Relaxed structures: Cmcm Pd3S(001) on Fm-3m ScB12(110)

2 cells of Pd3S(001) on 1 of ScB12(110), with [010] along [1-10]; the film is strained by +0.4% and −2.4% in the plane and +1.9% along its normal. The learned potential PET-MAD placed the film on the substrate, for up to three pairs of terminations. DFT then relaxed up to 6 Å on each side of the interface, with the rest of the substrate held and the rest of the film rigid, and the same atoms of each slab alone.

The interface (48 B, 24 Pd, 8 S and 4 Sc atoms), relaxed in r2SCAN+rVV10:
84
Lattice="5.2314 0 0 0 7.3983 0 0 0 34.56" pbc="T T F"
Sc 0.185 0.001 6.677
B 2.054 3.696 6.678
B 3.661 3.702 6.762
B 4.502 2.266 7.117
B 4.503 5.135 7.116
B 0.916 2.587 7.231
B 0.918 4.817 7.233
B 2.35 0.004 7.352
B 3.625 1.009 7.94
B 3.624 6.394 7.938
B 4.913 3.701 8.048
B 1.843 1.398 8.128
B 1.844 6.004 8.13
B 0.995 0.001 8.992
B 4.506 0.001 9.037
Sc 2.582 3.699 9.179
B 3.522 1.26 9.8
B 5.098 3.701 9.769
B 3.521 6.141 9.799
B 1.77 1.331 9.872
B 1.771 6.068 9.872
B 2.589 0.001 10.699
B 4.347 2.42 10.694
B 0.875 2.504 10.669
B 0.874 4.896 10.671
B 4.345 4.98 10.693
Sc 0.019 0.001 11.534
B 1.813 3.7 11.533
B 3.486 3.7 11.511
B 2.586 0.001 12.429
B 0.93 2.546 12.49
B 4.38 2.509 12.46
B 0.93 4.854 12.491
B 4.38 4.891 12.459
B 3.5 1.321 13.265
B 1.783 1.351 13.321
B 1.784 6.049 13.322
B 3.501 6.079 13.264
B 0.043 3.7 13.458
B 0.858 0.001 13.884
B 4.37 0.001 14.022
Sc 2.647 3.7 13.954
B 3.444 1.376 15.013
B 3.443 6.024 15.012
B 1.619 1 15.124
B 1.618 6.4 15.125
B 0.147 3.7 15.219
B 2.818 0.001 15.921
B 4.09 2.732 15.891
B 4.09 4.668 15.891
B 0.659 2.142 15.987
B 0.658 5.259 15.988
Pd 4.991 0.002 16.137
Pd 1.997 3.7 16.683
S 2.803 0.001 17.831
Pd 3.749 2.264 18.12
Pd 3.749 5.135 18.12
Pd 1.075 1.522 18.173
Pd 1.075 5.878 18.172
S 0.306 3.7 18.53
Pd 4.564 0.001 19.623
Pd 2.085 3.7 19.897
S 0.982 0.001 21.248
Pd 2.841 1.413 21.325
Pd 0.225 2.211 21.345
Pd 0.225 5.19 21.347
Pd 2.842 5.988 21.322
S 3.714 3.701 21.47
Pd 4.623 0 22.944
Pd 2.007 3.699 22.944
S 0.371 3.69 24.532
S 2.987 7.389 24.532
Pd 1.189 1.425 24.571
Pd 3.802 2.266 24.568
Pd 3.805 5.124 24.571
Pd 1.186 5.965 24.568
Pd 1.958 3.695 26.169
Pd 4.574 7.395 26.169
Pd 2.678 1.42 27.613
Pd 0.06 2.27 27.601
Pd 0.062 5.119 27.613
Pd 2.676 5.969 27.601
S 3.501 3.695 27.882
S 0.885 7.394 27.882

The strained slab of Cmcm Pd3S(001) alone (24 Pd and 8 S atoms), relaxed in r2SCAN+rVV10:
32
Lattice="5.2314 0 0 0 7.3983 0 0 0 25.6" pbc="T T F"
Pd 5.035 0.007 7.233
Pd 2.419 3.698 7.233
S 3.337 0.002 8.639
S 0.721 3.703 8.639
Pd 1.575 1.449 8.738
Pd 4.191 2.257 8.739
Pd 4.189 5.149 8.73
Pd 1.574 5.956 8.731
Pd 4.938 0.001 10.292
Pd 2.322 3.705 10.292
S 1.323 0.004 11.896
Pd 3.132 1.449 11.872
Pd 0.516 2.258 11.871
S 3.938 3.703 11.897
Pd 0.516 5.148 11.875
Pd 3.131 5.957 11.874
Pd 4.9 0.003 13.478
Pd 2.284 3.702 13.478
Pd 1.466 1.428 15.105
Pd 4.079 2.27 15.102
S 0.648 3.694 15.066
Pd 4.082 5.128 15.105
Pd 1.463 5.969 15.102
S 3.264 7.393 15.066
Pd 4.851 0 16.703
Pd 2.235 3.699 16.703
Pd 2.955 1.424 18.147
Pd 0.337 2.274 18.135
Pd 0.339 5.123 18.147
Pd 2.953 5.973 18.135
S 3.778 3.698 18.416
S 1.162 7.397 18.416

The interface (48 B, 24 Pd, 8 S and 4 Sc atoms), relaxed in r2SCAN+rVV10:
84
Lattice="5.2314 0 0 0 7.3983 0 0 0 35.84" pbc="T T F"
B 0.633 2.181 7.128
B 4.293 2.859 7.094
B 4.288 4.542 7.086
B 0.617 5.236 7.114
B 3.065 7.397 7.08
B 1.664 0.948 7.473
B 1.661 6.455 7.47
B 3.457 1.476 7.72
B 3.448 5.918 7.729
B 0.402 3.705 7.781
B 4.25 7.396 8.456
B 0.724 0.001 8.582
Sc 2.587 3.695 8.805
B 1.707 1.2 9.462
B 3.465 1.329 9.484
B 0.18 3.701 9.512
B 3.467 6.071 9.489
B 1.712 6.196 9.456
B 2.7 0 10.334
B 4.352 2.498 10.319
B 4.353 4.901 10.321
B 0.889 2.378 10.362
B 0.89 5.022 10.361
Sc 0 0 11.214
B 1.772 3.699 11.214
B 3.459 3.699 11.214
B 2.636 0.017 12.031
B 4.425 2.455 12.093
B 4.378 4.94 12.107
B 0.922 4.985 12.117
B 0.964 2.434 12.153
B 3.545 1.231 12.869
B 3.508 6.165 12.914
B 0.117 3.706 13.007
B 1.726 6.194 12.961
B 1.808 1.296 13.102
Sc 2.606 3.782 13.682
B 0.741 0.003 13.798
B 4.277 0.014 13.976
B 3.28 1.447 14.543
B 3.425 6.014 14.649
B 0.258 3.647 14.719
B 1.668 6.338 14.795
B 1.584 0.994 14.925
B 4.161 2.71 15.385
B 4.26 4.716 15.474
B 2.898 0 15.574
B 0.764 5.08 15.581
B 0.581 2.213 15.777
B 1.544 3.537 16.058
B 3.147 3.846 16.418
Sc 0.047 7.193 16.414
Pd 4.35 2.304 17.512
Pd 1.504 4.962 17.631
Pd 2.92 7.26 17.723
S 4.924 5.916 18.853
S 2.53 1.974 19.038
Pd 0.651 0.607 19.102
Pd 3.439 4.22 19.381
Pd 0.775 3.301 19.61
Pd 1.383 5.792 20.537
Pd 4.004 1.757 20.718
Pd 4.813 4.19 22.138
Pd 2.211 3.393 22.165
S 2.964 5.631 22.199
Pd 2.164 0.456 22.3
S 0.395 1.928 22.321
Pd 4.798 7.025 22.289
Pd 3.946 1.896 23.842
Pd 1.331 5.595 23.842
S 2.31 1.887 25.43
S 4.926 5.586 25.43
Pd 0.51 0.463 25.465
Pd 0.513 3.321 25.468
Pd 3.125 4.162 25.465
Pd 3.128 7.02 25.468
Pd 3.897 1.892 27.067
Pd 1.282 5.591 27.067
Pd 2 0.467 28.498
Pd 2.002 3.316 28.51
Pd 4.615 4.166 28.498
Pd 4.617 7.015 28.51
S 0.209 1.891 28.78
S 2.825 5.59 28.78

The interface (48 B, 24 Pd, 8 S and 4 Sc atoms), relaxed in r2SCAN+rVV10:
84
Lattice="5.2314 0 0 0 7.3983 0 0 0 35.84" pbc="T T F"
Sc 0.185 0.001 6.856
B 2.054 3.696 6.857
B 3.661 3.702 6.941
B 4.502 2.266 7.296
B 4.503 5.135 7.295
B 0.916 2.587 7.41
B 0.918 4.817 7.412
B 2.35 0.004 7.531
B 3.625 1.009 8.119
B 3.624 6.394 8.117
B 4.913 3.701 8.227
B 1.843 1.398 8.307
B 1.844 6.004 8.309
B 0.995 0.001 9.171
B 4.506 0.001 9.216
Sc 2.582 3.699 9.358
B 5.098 3.701 9.949
B 3.522 1.26 9.979
B 3.521 6.141 9.979
B 1.77 1.331 10.052
B 1.771 6.068 10.052
B 0.875 2.504 10.848
B 2.589 0.001 10.878
B 4.347 2.42 10.873
B 0.874 4.896 10.85
B 4.345 4.98 10.872
Sc 0.041 0 11.589
B 3.371 3.701 11.754
B 1.672 3.699 11.883
B 2.776 0.009 12.591
B 0.732 2.325 12.575
B 0.728 5.072 12.579
B 4.212 2.514 12.717
B 4.21 4.889 12.713
B 1.6 6.359 13.342
B 1.608 1.057 13.358
B 0.046 3.691 13.504
B 3.332 6.072 13.647
B 3.336 1.34 13.665
Sc 2.599 3.687 14.227
B 4.371 0.023 14.364
B 0.847 0.007 14.57
B 1.832 5.939 15.02
B 1.82 1.447 15.075
B 5.041 3.688 15.194
B 3.513 6.396 15.436
B 3.517 1.037 15.486
B 1.082 4.605 15.939
B 1.05 2.778 15.977
B 4.599 5.179 15.95
B 2.054 7.367 15.979
B 4.444 2.383 16.198
S 1.282 7.148 17.735
S 3.719 3.33 17.861
Pd 4.537 5.607 17.943
Pd 4.568 1.078 17.953
Pd 1.782 2.117 17.983
Pd 1.862 4.841 17.961
Pd 2.744 7.142 19.501
Pd 0.015 3.404 19.565
Pd 0.85 1.163 21.131
Pd 3.454 1.977 21.125
S 1.652 3.435 21.15
Pd 3.47 4.877 21.098
Pd 0.863 5.69 21.113
S 4.287 7.123 21.154
Pd 0.012 3.428 22.731
Pd 2.628 7.127 22.731
Pd 4.431 1.159 24.34
Pd 1.813 1.992 24.335
S 3.607 3.423 24.327
Pd 1.815 4.858 24.34
Pd 4.429 5.691 24.335
S 0.991 7.122 24.327
Pd 0 3.425 25.937
Pd 2.616 7.124 25.937
Pd 0.756 1.162 27.492
Pd 3.37 1.99 27.481
Pd 3.371 4.861 27.492
Pd 0.754 5.689 27.481
S 1.605 3.426 27.607
S 4.221 7.125 27.607
Pd 5.136 3.425 29.026
Pd 2.521 7.124 29.026

The strained slab of Cmcm Pd3S(001) alone (24 Pd and 8 S atoms), relaxed in r2SCAN+rVV10:
32
Lattice="5.2314 0 0 0 7.3983 0 0 0 25.6" pbc="T T F"
S 3.72 3.451 7.134
S 1.104 7.15 7.134
Pd 4.561 1.18 7.548
Pd 1.945 2.023 7.549
Pd 1.945 4.879 7.548
Pd 4.56 5.722 7.549
Pd 5.229 3.451 8.914
Pd 2.613 7.15 8.914
Pd 0.774 1.188 10.46
Pd 3.389 2.016 10.458
Pd 3.39 4.887 10.46
Pd 0.774 5.715 10.458
S 1.571 3.452 10.562
S 4.186 7.151 10.562
Pd 5.14 3.451 12.119
Pd 2.524 7.15 12.119
Pd 4.327 1.182 13.727
Pd 1.709 2.015 13.723
S 3.503 3.446 13.714
Pd 1.711 4.881 13.727
Pd 4.325 5.714 13.723
S 0.887 7.145 13.714
Pd 5.128 3.448 15.325
Pd 2.512 7.147 15.325
Pd 0.652 1.185 16.88
Pd 3.266 2.013 16.869
Pd 3.267 4.884 16.88
Pd 0.65 5.712 16.869
S 1.502 3.449 16.995
S 4.117 7.149 16.995
Pd 5.032 3.448 18.413
Pd 2.417 7.147 18.413
